Relaxed structures: I41/amd Sn(101) on Pm-3m RuAl(110)

4 cells of Sn(101) on 6 of RuAl(110), with [1-3-1] along [2-21]; the film is strained by +1.7% and −4.6% in the plane and +2.1% along its normal. The learned potential PET-MAD placed the film on the substrate, for up to three pairs of terminations. DFT then relaxed up to 6 Å on each side of the interface, with the rest of the substrate held and the rest of the film rigid, and the same atoms of each slab alone.

The interface (Al36Ru36Sn40), relaxed in r2SCAN+rVV10:
112
Lattice="2.9786 8.4249 0 -8.9359 0 0 0 0 38.4" pbc="T T F"
Ru -5.954 2.103 6.72
Ru -2.975 2.103 6.72
Ru 0.003 2.103 6.72
Ru -5.954 6.316 6.72
Ru -2.975 6.316 6.72
Ru 0.003 6.316 6.72
Al -7.444 4.21 6.753
Al -4.465 4.21 6.753
Al -1.486 4.21 6.753
Al -4.465 8.422 6.753
Al -1.486 8.422 6.753
Al 1.492 8.422 6.753
Al -7.445 2.102 8.791
Al -4.466 2.102 8.791
Al -1.487 2.102 8.791
Ru -5.955 4.208 8.825
Ru -2.977 4.208 8.825
Ru 0.002 4.208 8.825
Al -4.466 6.315 8.791
Al -1.487 6.315 8.791
Al 1.491 6.315 8.791
Ru -5.955 8.421 8.825
Ru -2.977 8.421 8.825
Ru 0.002 8.421 8.825
Ru -5.956 2.105 10.895
Ru -2.977 2.105 10.895
Ru 0.002 2.105 10.895
Al -7.445 4.211 10.91
Al -4.467 4.211 10.91
Al -1.488 4.211 10.91
Ru -5.956 6.317 10.895
Ru -2.977 6.317 10.895
Ru 0.002 6.317 10.895
Al -4.467 8.423 10.91
Al -1.488 8.423 10.91
Al 1.491 8.423 10.91
Al -7.443 2.098 12.969
Al -4.449 2.094 12.988
Al -1.513 2.098 12.986
Ru -5.947 4.206 13.012
Ru -2.981 4.208 13.028
Ru -0.007 4.202 13.019
Al -4.461 6.317 12.988
Al -1.494 6.309 12.989
Al 1.486 6.306 12.989
Ru -2.973 8.416 13.014
Ru -0.001 8.41 13.024
Ru 2.972 8.418 13.005
Ru -5.954 2.106 15.047
Ru -0.006 2.093 15.036
Ru -2.986 2.097 15.125
Al 1.484 4.213 15.122
Ru -5.951 6.306 15.068
Ru -2.977 6.284 15.102
Ru -0.013 6.319 15.084
Al -4.463 8.404 15.111
Al -4.454 4.199 15.173
Al -1.503 4.191 15.177
Al -1.494 8.416 15.161
Al 1.481 8.411 15.153
Al -7.453 2.079 17.023
Al -4.561 2.094 17.1
Al -1.406 2.077 17.078
Al -4.451 6.301 17.113
Al -1.497 6.29 17.102
Al 1.472 6.292 17.07
Ru -5.974 4.226 17.285
Ru 0.017 4.195 17.288
Ru -5.934 8.38 17.27
Ru -3.009 8.399 17.286
Ru -2.988 0.039 17.387
Ru -2.992 4.083 17.55
Sn 1.619 7.922 19.442
Sn -7.421 3.539 19.487
Sn -1.646 7.999 19.496
Sn -7.475 0.475 19.555
Sn -2.931 2.062 19.627
Sn -1.269 4.645 19.558
Sn -4.68 4.708 19.581
Sn 1.428 6.266 21.833
Sn -4.546 6.827 21.781
Sn -0.522 2.391 21.867
Sn -4.812 2.721 22.011
Sn -1.532 6.372 22.01
Sn -7.218 3.72 23.388
Sn -5.847 0.286 23.47
Sn -2.545 3.89 23.466
Sn -1.456 0.151 23.568
Sn -8.013 1.389 25.236
Sn -3.545 1.389 25.236
Sn -4.29 5.601 25.236
Sn 0.178 5.601 25.236
Sn -5.77 3.161 26.18
Sn -1.302 3.161 26.18
Sn -2.047 7.373 26.18
Sn 2.421 7.373 26.18
Sn -6.782 0.476 28.051
Sn -2.314 0.476 28.051
Sn -3.059 4.688 28.051
Sn 1.409 4.688 28.051
Sn -4.532 2.251 29.098
Sn -0.064 2.251 29.098
Sn -5.277 6.464 29.098
Sn -0.809 6.464 29.098
Sn -6.462 3.862 30.87
Sn -1.993 3.862 30.87
Sn -2.738 8.074 30.87
Sn 1.73 8.074 30.87
Sn -7.913 1.391 31.848
Sn -3.445 1.391 31.848
Sn -4.19 5.604 31.848
Sn 0.278 5.604 31.848

The strained slab of I41/amd Sn(101) alone (Sn40), relaxed in r2SCAN+rVV10:
40
Lattice="2.9786 8.4249 0 -8.9359 0 0 0 0 25.6" pbc="T T F"
Sn -5.967 3.055 6.674
Sn -1.498 3.055 6.676
Sn -2.243 7.267 6.678
Sn 2.225 7.267 6.677
Sn -7.405 0.563 7.609
Sn -2.936 0.562 7.609
Sn -3.682 4.774 7.609
Sn 0.787 4.773 7.61
Sn -4.843 2.147 9.455
Sn -0.374 2.147 9.457
Sn -5.586 6.359 9.457
Sn -1.119 6.358 9.457
Sn -7.054 3.93 10.47
Sn -2.587 3.93 10.47
Sn -3.331 8.143 10.469
Sn 1.137 8.143 10.469
Sn -8.125 1.246 12.336
Sn -3.657 1.246 12.336
Sn -4.402 5.458 12.336
Sn 0.066 5.458 12.336
Sn -5.882 3.018 13.28
Sn -1.414 3.018 13.28
Sn -2.159 7.23 13.28
Sn 2.309 7.23 13.28
Sn -6.894 0.333 15.151
Sn -2.426 0.333 15.151
Sn -3.171 4.545 15.151
Sn 1.297 4.545 15.151
Sn -4.644 2.108 16.198
Sn -0.176 2.108 16.198
Sn -5.389 6.321 16.198
Sn -0.921 6.321 16.198
Sn -6.573 3.719 17.97
Sn -2.105 3.719 17.97
Sn -2.85 7.931 17.97
Sn 1.618 7.931 17.97
Sn -8.025 1.248 18.949
Sn -3.557 1.248 18.949
Sn -4.301 5.461 18.949
Sn 0.167 5.461 18.949
